Relaxed structures: Fm-3m Al(110) on Pmc21 AlGaN2(100) [wurtzite (11-20)]

8 cells of Al(110) on 3 of AlGaN2(100), with [1-10] along [010]; the film is strained by −3.4% and −4.1% in the plane and +4.3% along its normal. The learned potential PET-MAD placed the film on the substrate, for up to three pairs of terminations. DFT then relaxed up to 6 Å on each side of the interface, with the rest of the substrate held and the rest of the film rigid, and the same atoms of each slab alone.

The interface (Al108Ga36N72), relaxed in r2SCAN+rVV10:
216
Lattice="0 5.4351 0 -15.2632 0 0 0 0 44.8" pbc="T T F"
N -12.029 1.844 6.86
N -6.941 1.844 6.86
N -1.853 1.844 6.86
N -14.574 3.591 6.86
N -9.486 3.591 6.86
N -4.398 3.591 6.86
Al -10.269 1.993 7.072
Al -5.181 1.993 7.072
Al -0.094 1.993 7.072
Al -12.814 3.441 7.075
Al -7.726 3.441 7.075
Al -2.639 3.441 7.075
N -14.666 0.937 8.428
Ga -12.71 0.9 8.377
N -9.578 0.937 8.428
Ga -7.622 0.9 8.377
N -4.49 0.937 8.428
Ga -2.534 0.9 8.377
Ga -15.253 4.534 8.378
N -12.123 4.497 8.43
Ga -10.166 4.534 8.378
N -7.035 4.497 8.43
Ga -5.078 4.534 8.378
N -1.947 4.497 8.43
Al -15.261 1.819 10.019
N -12.069 1.841 9.994
Al -10.173 1.819 10.019
N -6.981 1.841 9.994
Al -5.085 1.819 10.019
N -1.893 1.841 9.994
N -14.613 3.593 9.994
Al -12.718 3.615 10.02
N -9.526 3.593 9.994
Al -7.63 3.615 10.02
N -4.438 3.593 9.994
Al -2.542 3.615 10.02
N -14.675 0.94 11.572
Ga -12.716 0.913 11.568
N -9.587 0.94 11.572
Ga -7.629 0.913 11.568
N -4.5 0.94 11.572
Ga -2.541 0.913 11.568
Ga -15.26 4.521 11.568
N -12.131 4.494 11.572
Ga -10.172 4.521 11.568
N -7.043 4.494 11.572
Ga -5.084 4.521 11.568
N -1.956 4.494 11.572
Al -10.176 1.816 13.137
Al -5.088 1.816 13.137
Al 0 1.816 13.137
N -12.064 1.854 13.137
N -6.976 1.854 13.137
N -1.889 1.854 13.137
N -14.608 3.581 13.137
Al -12.72 3.619 13.137
N -9.52 3.581 13.137
Al -7.632 3.619 13.137
N -4.433 3.581 13.137
Al -2.544 3.619 13.137
N -14.683 0.944 14.708
Ga -12.722 0.915 14.708
N -9.595 0.944 14.708
Ga -7.634 0.915 14.708
N -4.507 0.944 14.708
Ga -2.546 0.915 14.708
N -12.139 4.491 14.708
Ga -10.178 4.52 14.708
N -7.051 4.491 14.708
Ga -5.09 4.52 14.708
N -1.963 4.491 14.708
Ga -0.002 4.52 14.708
Al -10.176 1.816 16.279
Al -5.088 1.816 16.279
Al 0 1.816 16.279
N -12.064 1.854 16.279
N -6.976 1.854 16.279
N -1.889 1.854 16.279
N -14.608 3.581 16.279
Al -12.72 3.619 16.279
N -9.52 3.581 16.279
Al -7.632 3.619 16.279
N -4.433 3.581 16.279
Al -2.544 3.619 16.279
N -14.683 0.944 17.849
Ga -12.722 0.915 17.849
N -9.595 0.944 17.849
Ga -7.634 0.915 17.849
N -4.507 0.944 17.849
Ga -2.546 0.915 17.849
N -12.139 4.491 17.849
Ga -10.178 4.52 17.849
N -7.051 4.491 17.849
Ga -5.09 4.52 17.849
N -1.963 4.491 17.849
Ga -0.002 4.52 17.849
Al -10.176 1.823 19.427
Al -5.095 1.817 19.409
N -1.892 1.844 19.423
Al -0.002 1.816 19.418
N -12.067 1.854 19.419
N -6.985 1.851 19.418
N -14.617 3.585 19.418
Al -12.726 3.619 19.409
N -9.524 3.592 19.424
Al -7.633 3.62 19.419
N -4.436 3.582 19.42
Al -2.544 3.614 19.428
N -14.679 0.938 20.978
Ga -12.723 0.919 20.992
Ga -7.643 0.915 20.996
N -4.507 0.933 20.96
Ga -2.554 0.899 20.988
N -9.599 0.958 21.009
N -12.139 4.505 20.959
Ga -10.186 4.539 20.987
N -7.047 4.5 20.978
Ga -5.091 4.519 20.991
N -1.967 4.481 21.009
Ga -0.011 4.523 20.996
Al -5.105 1.807 22.51
Al -0.006 1.806 22.546
N -6.99 1.87 22.546
N -14.621 3.57 22.547
Al -12.736 3.633 22.509
Al -7.638 3.633 22.546
Al -10.157 1.848 22.594
N -1.889 1.828 22.559
N -12.046 1.881 22.553
N -9.521 3.613 22.559
N -4.414 3.559 22.554
Al -2.525 3.594 22.595
N -4.504 0.89 24.021
N -12.135 4.553 24.019
N -14.679 0.905 24.066
Ga -2.537 0.915 24.133
Ga -12.678 0.986 24.148
Ga -10.168 4.53 24.132
N -7.047 4.535 24.066
Ga -5.047 4.458 24.144
N -9.566 0.995 24.173
Ga -7.581 0.996 24.227
Ga -15.211 4.445 24.228
N -1.935 4.45 24.173
Al -5.337 1.589 25.56
Al -12.957 3.845 25.557
Al -14.615 1.705 25.748
Al -6.976 3.748 25.754
Al -9.975 1.302 26.007
Al -2.337 4.155 26.01
Al -2.293 1.511 26.533
Al -9.927 3.949 26.536
Al -4.41 0.042 27.581
Al -12.049 5.425 27.571
Al -0.383 0.034 27.718
Al -11.975 2.641 27.686
Al -4.348 2.828 27.667
Al -8.014 5.43 27.715
Al -8.098 2.621 27.858
Al -0.465 2.842 27.856
Al -10.07 1.318 29.221
Al -13.817 1.373 29.21
Al -6.169 1.371 29.229
Al -2.438 1.403 29.205
Al -13.801 4.096 29.231
Al -10.069 4.064 29.206
Al -6.185 4.092 29.208
Al -2.439 4.146 29.22
Al -11.939 0.013 30.697
Al -8.125 0.007 30.666
Al -4.308 0.018 30.696
Al -0.496 0.023 30.666
Al -11.934 2.713 30.695
Al -8.129 2.716 30.688
Al -0.498 2.749 30.689
Al -4.303 2.752 30.693
Al -13.849 1.373 32.17
Al -10.033 1.373 32.17
Al -6.217 1.373 32.17
Al -2.401 1.373 32.17
Al -13.849 4.091 32.17
Al -10.033 4.091 32.17
Al -6.217 4.091 32.17
Al -2.401 4.091 32.17
Al -11.942 0.011 33.647
Al -8.126 0.011 33.647
Al -4.31 0.011 33.647
Al -0.494 0.011 33.647
Al -11.942 2.729 33.647
Al -8.126 2.729 33.647
Al -4.31 2.729 33.647
Al -0.494 2.729 33.647
Al -13.847 1.366 35.098
Al -10.031 1.366 35.098
Al -6.215 1.366 35.098
Al -2.4 1.366 35.098
Al -13.847 4.083 35.098
Al -10.031 4.083 35.098
Al -6.215 4.083 35.098
Al -2.4 4.083 35.098
Al -11.938 0.002 36.589
Al -8.123 0.002 36.589
Al -4.307 0.002 36.589
Al -0.491 0.002 36.589
Al -11.938 2.72 36.589
Al -8.123 2.72 36.589
Al -4.307 2.72 36.589
Al -0.491 2.72 36.589
Al -13.846 1.359 38.021
Al -10.03 1.359 38.021
Al -6.214 1.359 38.021
Al -2.398 1.359 38.021
Al -13.846 4.076 38.021
Al -10.03 4.076 38.021
Al -6.214 4.076 38.021
Al -2.398 4.076 38.021

The strained slab of Fm-3m Al(110) alone (Al72), relaxed in r2SCAN+rVV10:
72
Lattice="0 5.4351 0 -15.2632 0 0 0 0 25.6" pbc="T T F"
Al -13.867 1.388 6.976
Al -10.044 1.388 6.977
Al -6.234 1.388 6.977
Al -2.414 1.388 6.977
Al -13.867 4.106 6.975
Al -10.044 4.106 6.976
Al -6.233 4.106 6.977
Al -2.414 4.106 6.977
Al -11.956 0.031 8.386
Al -8.139 0.031 8.395
Al -4.324 0.031 8.39
Al -0.509 0.031 8.395
Al -11.956 2.748 8.386
Al -8.139 2.748 8.395
Al -4.324 2.748 8.39
Al -0.509 2.748 8.395
Al -13.862 1.392 9.86
Al -10.05 1.392 9.86
Al -6.231 1.392 9.861
Al -2.418 1.392 9.861
Al -13.862 4.109 9.86
Al -10.05 4.11 9.86
Al -6.231 4.109 9.861
Al -2.418 4.11 9.861
Al -11.956 0.036 11.298
Al -8.141 0.036 11.297
Al -4.325 0.037 11.299
Al -0.508 0.036 11.297
Al -11.956 2.754 11.298
Al -8.141 2.754 11.297
Al -4.325 2.754 11.299
Al -0.508 2.754 11.297
Al -13.865 1.399 12.8
Al -10.049 1.399 12.8
Al -6.233 1.399 12.8
Al -2.417 1.399 12.8
Al -13.865 4.116 12.8
Al -10.049 4.116 12.8
Al -6.233 4.116 12.8
Al -2.417 4.116 12.8
Al -11.958 0.037 14.277
Al -8.142 0.037 14.277
Al -4.326 0.037 14.277
Al -0.51 0.037 14.277
Al -11.958 2.754 14.277
Al -8.142 2.754 14.277
Al -4.326 2.754 14.277
Al -0.51 2.754 14.277
Al -13.863 1.391 15.727
Al -10.047 1.391 15.727
Al -6.231 1.391 15.727
Al -2.416 1.391 15.727
Al -13.863 4.109 15.727
Al -10.047 4.109 15.727
Al -6.231 4.109 15.727
Al -2.416 4.109 15.727
Al -11.954 0.028 17.218
Al -8.139 0.028 17.218
Al -4.323 0.028 17.218
Al -0.507 0.028 17.218
Al -11.954 2.745 17.218
Al -8.139 2.745 17.218
Al -4.323 2.745 17.218
Al -0.507 2.745 17.218
Al -13.862 1.384 18.65
Al -10.046 1.384 18.65
Al -6.23 1.384 18.65
Al -2.414 1.384 18.65
Al -13.862 4.102 18.65
Al -10.046 4.102 18.65
Al -6.23 4.102 18.65
Al -2.414 4.102 18.65

The interface (Al108Ga36N72), relaxed in r2SCAN+rVV10:
216
Lattice="0 5.4351 0 -15.2632 0 0 0 0 44.8" pbc="T T F"
N -14.648 0.947 6.825
N -9.56 0.947 6.825
N -4.472 0.947 6.825
N -12.105 4.485 6.825
N -7.017 4.485 6.825
N -1.93 4.485 6.825
Ga -12.839 0.736 7.005
Ga -7.752 0.736 7.005
Ga -2.664 0.736 7.005
Ga -10.296 4.695 7.005
Ga -5.208 4.695 7.005
Ga -0.12 4.695 7.005
Al -15.259 1.836 8.333
Al -10.171 1.836 8.333
Al -5.084 1.836 8.333
Al -12.718 3.597 8.332
Al -7.631 3.597 8.332
Al -2.543 3.597 8.332
N -12.06 1.845 8.358
N -6.972 1.845 8.358
N -1.884 1.845 8.358
N -14.607 3.588 8.359
N -9.519 3.588 8.359
N -4.431 3.588 8.359
N -14.685 0.953 9.935
N -9.597 0.953 9.935
N -4.509 0.953 9.935
N -12.142 4.481 9.934
N -7.054 4.481 9.934
N -1.966 4.481 9.934
Ga -12.723 0.906 9.958
Ga -7.635 0.906 9.958
Ga -2.547 0.906 9.958
Ga -10.18 4.528 9.959
Ga -5.092 4.528 9.959
Ga -0.004 4.528 9.959
N -12.069 1.85 11.508
Al -10.177 1.818 11.509
N -6.981 1.85 11.508
Al -5.09 1.818 11.509
N -1.894 1.85 11.508
Al -0.002 1.818 11.509
N -14.614 3.585 11.508
Al -12.722 3.617 11.509
N -9.526 3.585 11.508
Al -7.634 3.617 11.509
N -4.438 3.585 11.508
Al -2.546 3.617 11.509
N -14.683 0.944 13.077
Ga -12.722 0.915 13.077
N -9.595 0.944 13.077
Ga -7.634 0.915 13.077
N -4.507 0.944 13.077
Ga -2.546 0.915 13.077
N -12.139 4.491 13.077
Ga -10.178 4.52 13.077
N -7.051 4.491 13.077
Ga -5.09 4.52 13.077
N -1.963 4.491 13.077
Ga -0.002 4.52 13.077
Al -10.176 1.816 14.648
Al -5.088 1.816 14.648
Al 0 1.816 14.648
N -12.064 1.854 14.648
N -6.976 1.854 14.648
N -1.889 1.854 14.648
N -14.608 3.581 14.648
Al -12.72 3.619 14.648
N -9.52 3.581 14.648
Al -7.632 3.619 14.648
N -4.433 3.581 14.648
Al -2.544 3.619 14.648
N -14.683 0.944 16.219
Ga -12.722 0.915 16.219
N -9.595 0.944 16.219
Ga -7.634 0.915 16.219
N -4.507 0.944 16.219
Ga -2.546 0.915 16.219
N -12.139 4.491 16.219
Ga -10.178 4.52 16.219
N -7.051 4.491 16.219
Ga -5.09 4.52 16.219
N -1.963 4.491 16.219
Ga -0.002 4.52 16.219
Al -10.176 1.816 17.789
Al -5.088 1.816 17.789
Al 0 1.816 17.789
N -12.064 1.854 17.789
N -6.976 1.854 17.789
N -1.889 1.854 17.789
N -14.608 3.581 17.789
Al -12.72 3.619 17.789
N -9.52 3.581 17.789
Al -7.632 3.619 17.789
N -4.433 3.581 17.789
Al -2.544 3.619 17.789
N -7.055 4.499 19.349
Ga -5.097 4.529 19.348
N -1.957 4.501 19.346
N -14.677 0.945 19.362
Ga -12.719 0.925 19.38
N -9.603 0.943 19.361
Ga -7.644 0.916 19.355
N -4.503 0.945 19.352
Ga -2.544 0.917 19.356
N -12.139 4.5 19.36
Ga -10.183 4.521 19.36
Ga 0 4.525 19.355
Al -15.253 1.824 20.935
Al -10.191 1.817 20.937
Al -5.097 1.835 20.908
N -6.987 1.855 20.917
N -1.882 1.863 20.915
N -14.608 3.592 20.922
Al -12.72 3.636 20.938
N -9.534 3.583 20.929
Al -7.643 3.619 20.915
N -4.439 3.596 20.907
Al -2.551 3.626 20.909
N -12.081 1.862 20.969
N -14.675 0.942 22.517
N -9.605 0.934 22.496
Ga -7.652 0.918 22.486
Ga -2.549 0.935 22.478
N -4.499 0.966 22.47
N -12.137 4.528 22.508
Ga -10.175 4.504 22.52
N -7.043 4.502 22.461
N -1.97 4.513 22.459
Ga -0.024 4.525 22.479
Ga -5.095 4.557 22.469
Ga -12.714 0.947 22.59
Al -5.077 1.875 24.005
N -14.654 3.562 24.043
N -4.438 3.627 24.007
Al -10.155 1.786 24.114
N -6.961 1.847 24.056
Al -0.037 1.787 24.092
N -1.919 1.889 24.064
N -9.474 3.542 24.068
Al -7.584 3.627 24.064
Al -12.764 3.665 24.05
Al -2.552 3.668 24.074
N -12.052 1.934 24.156
Al -7.196 0.577 25.472
Al -2.229 0.633 25.464
Al -15.251 4.582 25.541
Al -9.647 4.777 25.514
Al -4.817 4.326 25.761
Al -12.298 1.819 26.08
Al -12.308 4.628 26.464
Al -4.636 1.59 26.589
Al -2.621 3.428 27.517
Al -14.329 0.687 27.61
Al -14.355 3.343 27.698
Al -10.316 3.353 27.734
Al -6.615 3.351 27.695
Al -10.376 0.691 27.782
Al -6.681 0.627 27.983
Al -2.611 0.678 27.991
Al -12.353 2.015 29.206
Al -12.356 4.728 29.184
Al -4.638 4.698 29.159
Al -8.501 2.047 29.296
Al -4.654 2.021 29.262
Al -0.83 2.059 29.314
Al -8.532 4.728 29.302
Al -0.801 4.742 29.318
Al -14.187 0.671 30.741
Al -10.439 0.671 30.719
Al -10.445 3.381 30.723
Al -6.569 3.385 30.724
Al -2.771 3.388 30.718
Al -6.56 0.659 30.757
Al -2.779 0.664 30.765
Al -14.179 3.384 30.754
Al -12.307 2.022 32.222
Al -8.491 2.022 32.222
Al -4.675 2.022 32.222
Al -0.859 2.022 32.222
Al -12.307 4.74 32.222
Al -8.491 4.74 32.222
Al -4.675 4.74 32.222
Al -0.859 4.74 32.222
Al -14.216 0.66 33.699
Al -10.4 0.66 33.699
Al -6.584 0.66 33.699
Al -2.768 0.66 33.699
Al -14.216 3.378 33.699
Al -10.4 3.378 33.699
Al -6.584 3.378 33.699
Al -2.768 3.378 33.699
Al -12.305 2.014 35.15
Al -8.489 2.014 35.15
Al -4.673 2.014 35.15
Al -0.858 2.014 35.15
Al -12.305 4.732 35.15
Al -8.489 4.732 35.15
Al -4.673 4.732 35.15
Al -0.858 4.732 35.15
Al -14.212 0.651 36.64
Al -10.396 0.651 36.64
Al -6.58 0.651 36.64
Al -2.765 0.651 36.64
Al -14.212 3.369 36.64
Al -10.396 3.369 36.64
Al -6.58 3.369 36.64
Al -2.765 3.369 36.64
Al -12.304 2.007 38.072
Al -8.488 2.007 38.072
Al -4.672 2.007 38.072
Al -0.856 2.007 38.072
Al -12.304 4.725 38.072
Al -8.488 4.725 38.072
Al -4.672 4.725 38.072
Al -0.856 4.725 38.072
